Relaxed structures from a DFT study of an ordered alloy with Bi on 1 of 16 Si sites in Si (Fd-3m); neutral Si15Bi cell of symmetry F-43m, in shear on (111) along [11-2]

They can include metastable forms, forms that only their symmetry keeps from distorting, and reference structures, such as a clean host or a free molecule. Many lattices were held, and may come from another functional.

The crystal with its guest (Si15Bi), relaxed in RPBE with its shear strain held at 14% and its other strains free:
{"group": "Cm", "cell": {"a": 13.251, "b": 7.958, "c": 8.421, "beta": 128.85}, "sites": [["Bi", "2a", 0.0143, 0, 0.0155], ["Si", "2a", 0.0007, 0.5, 0.5008], ["Si", "2a", 0.0055, 0.5, 0.0056], ["Si", "2a", 0.1206, 0.5, 0.8678], ["Si", "2a", 0.1208, 0.5, 0.3727], ["Si", "2a", 0.1344, 0, 0.8536], ["Si", "2a", 0.1351, 0, 0.4161], ["Si", "2a", 0.4927, 0.5, 0.4935], ["Si", "4b", 0.2525, 0.2523, 0.0008], ["Si", "4b", 0.2529, 0.2526, 0.5049], ["Si", "4b", 0.3638, 0.2315, 0.8634], ["Si", "4b", 0.3687, 0.2462, 0.3681]]}

The crystal with its guest (Si15Bi), relaxed in RPBE with its shear strain held at 17.5% and its other strains free:
{"group": "Cm", "cell": {"a": 13.168, "b": 7.975, "c": 8.55, "beta": 129.89}, "sites": [["Bi", "2a", 0.4824, 0.5, 0.9811], ["Si", "2a", 0.0078, 0, 0.5071], ["Si", "2a", 0.3652, 0.5, 0.5837], ["Si", "2a", 0.3661, 0.5, 0.1474], ["Si", "2a", 0.3804, 0, 0.6284], ["Si", "2a", 0.3806, 0, 0.1334], ["Si", "2a", 0.4941, 0, 0.9939], ["Si", "2a", 0.4989, 0, 0.4988], ["Si", "4b", 0.1327, 0.2542, 0.6333], ["Si", "4b", 0.1366, 0.2672, 0.137], ["Si", "4b", 0.2462, 0.247, 0.4941], ["Si", "4b", 0.2468, 0.2474, 0.9988]]}

The crystal with its guest (Si15Bi), relaxed in RPBE with its shear strain held at 21% and its other strains free:
{"group": "Cm", "cell": {"a": 13.086, "b": 7.997, "c": 8.674, "beta": 130.96}, "sites": [["Bi", "2a", 0.4797, 0.5, 0.9783], ["Si", "2a", 0.0077, 0, 0.5071], ["Si", "2a", 0.3654, 0.5, 0.5838], ["Si", "2a", 0.3665, 0.5, 0.1478], ["Si", "2a", 0.3816, 0, 0.6296], ["Si", "2a", 0.3818, 0, 0.1345], ["Si", "2a", 0.4936, 0, 0.9935], ["Si", "2a", 0.4983, 0, 0.4983], ["Si", "4b", 0.1338, 0.2544, 0.6344], ["Si", "4b", 0.1374, 0.2663, 0.1378], ["Si", "4b", 0.2454, 0.2466, 0.4933], ["Si", "4b", 0.2461, 0.247, 0.9982]]}

The crystal with its guest (Si15Bi), relaxed in RPBE with its shear strain held at 24.5% and its other strains free:
{"group": "Cm", "cell": {"a": 13.013, "b": 8.02, "c": 8.797, "beta": 132.08}, "sites": [["Bi", "2a", 0.4766, 0.5, 0.9756], ["Si", "2a", 0.0074, 0, 0.5069], ["Si", "2a", 0.3657, 0.5, 0.5839], ["Si", "2a", 0.3665, 0.5, 0.148], ["Si", "2a", 0.3829, 0, 0.6309], ["Si", "2a", 0.3831, 0, 0.1357], ["Si", "2a", 0.4931, 0, 0.9929], ["Si", "2a", 0.4977, 0, 0.4977], ["Si", "4b", 0.135, 0.2545, 0.6354], ["Si", "4b", 0.1386, 0.2657, 0.1389], ["Si", "4b", 0.2447, 0.2463, 0.4926], ["Si", "4b", 0.2452, 0.2466, 0.9973]]}

The crystal with its guest (Si15Bi), relaxed in RPBE with its shear strain held at 28% and its other strains free:
{"group": "Cm", "cell": {"a": 12.948, "b": 8.036, "c": 8.918, "beta": 133.23}, "sites": [["Bi", "2a", 0.4715, 0.5, 0.971], ["Si", "2a", 0.0078, 0, 0.5074], ["Si", "2a", 0.3661, 0.5, 0.1492], ["Si", "2a", 0.3662, 0.5, 0.5833], ["Si", "2a", 0.3848, 0, 0.6323], ["Si", "2a", 0.385, 0, 0.1378], ["Si", "2a", 0.492, 0, 0.9918], ["Si", "2a", 0.4973, 0, 0.4973], ["Si", "4b", 0.1371, 0.2548, 0.6373], ["Si", "4b", 0.1393, 0.2648, 0.1396], ["Si", "4b", 0.244, 0.2461, 0.4917], ["Si", "4b", 0.2442, 0.246, 0.9964]]}

The crystal with its guest (Si15Bi), relaxed in RPBE with its shear strain held at 31.5% and its other strains free:
{"group": "Cm", "cell": {"a": 12.886, "b": 8.056, "c": 9.035, "beta": 134.4}, "sites": [["Bi", "2a", 0.4673, 0.5, 0.9671], ["Si", "2a", 0.0099, 0, 0.5097], ["Si", "2a", 0.3672, 0.5, 0.1518], ["Si", "2a", 0.3673, 0.5, 0.5828], ["Si", "2a", 0.3858, 0, 0.6326], ["Si", "2a", 0.3858, 0, 0.1392], ["Si", "2a", 0.4893, 0, 0.9892], ["Si", "2a", 0.4963, 0, 0.4963], ["Si", "4b", 0.1398, 0.2651, 0.14], ["Si", "4b", 0.14, 0.2557, 0.64], ["Si", "4b", 0.2429, 0.2463, 0.9954], ["Si", "4b", 0.2429, 0.2463, 0.4903]]}

The crystal with its guest (Si15Bi), relaxed in RPBE with its shear strain held at 38.5% and its other strains free:
{"group": "Cm", "cell": {"a": 12.706, "b": 8.09, "c": 8.752, "beta": 133.18}, "sites": [["Bi", "2a", 0.0005, 0, 0.0385], ["Si", "2a", 0.0001, 0.5, 0.0176], ["Si", "2a", 0.0002, 0, 0.5076], ["Si", "2a", 0.0005, 0.5, 0.4874], ["Si", "2a", 0.2137, 0.5, 0.8432], ["Si", "2a", 0.2457, 0, 0.8586], ["Si", "2a", 0.254, 0.5, 0.367], ["Si", "2a", 0.2859, 0, 0.4152], ["Si", "4b", 0.2472, 0.2472, 0.0074], ["Si", "4b", 0.2529, 0.2527, 0.5133], ["Si", "4b", 0.4997, 0.2325, 0.8568], ["Si", "4b", 0.4998, 0.2573, 0.3549]]}

The crystal with its guest (Si15Bi), relaxed in RPBE with its shear strain held at 42% and its other strains free:
{"group": "Cm", "cell": {"a": 12.605, "b": 8.103, "c": 8.523, "beta": 131.93}, "sites": [["Bi", "2a", 0.4991, 0.5, 0.9609], ["Si", "2a", 0.2147, 0.5, 0.5863], ["Si", "2a", 0.2469, 0, 0.6353], ["Si", "2a", 0.2536, 0.5, 0.1423], ["Si", "2a", 0.2861, 0, 0.1573], ["Si", "2a", 0.4992, 0, 0.5112], ["Si", "2a", 0.4997, 0.5, 0.4885], ["Si", "2a", 0.4997, 0, 0.9807], ["Si", "4b", 0.0003, 0.2421, 0.6459], ["Si", "4b", 0.0005, 0.2688, 0.1478], ["Si", "4b", 0.2481, 0.2473, 0.4857], ["Si", "4b", 0.2515, 0.2529, 0.9894]]}

The crystal with its guest (Si15Bi), relaxed in RPBE with its shear strain held at 45.5% and its other strains free:
{"group": "Cm", "cell": {"a": 12.496, "b": 8.112, "c": 8.295, "beta": 130.59}, "sites": [["Bi", "2a", 0.0014, 0, 0.039], ["Si", "2a", 0.0006, 0.5, 0.0192], ["Si", "2a", 0.0007, 0.5, 0.491], ["Si", "2a", 0.0007, 0, 0.5184], ["Si", "2a", 0.2136, 0.5, 0.8428], ["Si", "2a", 0.2483, 0, 0.8572], ["Si", "2a", 0.251, 0.5, 0.361], ["Si", "2a", 0.2834, 0, 0.4108], ["Si", "4b", 0.2504, 0.2465, 0.0152], ["Si", "4b", 0.2507, 0.2528, 0.5161], ["Si", "4b", 0.4995, 0.2299, 0.845], ["Si", "4b", 0.4995, 0.2585, 0.3541]]}

The crystal with its guest (Si15Bi), relaxed in RPBE with its shear strain held at 35% and its other strains free:
{"group": "Cm", "cell": {"a": 12.809, "b": 8.07, "c": 8.98, "beta": 134.4}, "sites": [["Bi", "2a", 0.0002, 0, 0.0354], ["Si", "2a", 0.0001, 0, 0.5058], ["Si", "2a", 0.0001, 0.5, 0.488], ["Si", "2a", 0.2144, 0.5, 0.845], ["Si", "2a", 0.2461, 0, 0.8602], ["Si", "2a", 0.2537, 0.5, 0.3674], ["Si", "2a", 0.2857, 0, 0.4166], ["Si", "2a", 0.5, 0, 0.0144], ["Si", "4b", 0.2473, 0.2471, 0.0059], ["Si", "4b", 0.2527, 0.2531, 0.5113], ["Si", "4b", 0.4998, 0.2336, 0.8588], ["Si", "4b", 0.4999, 0.2569, 0.3575]]}
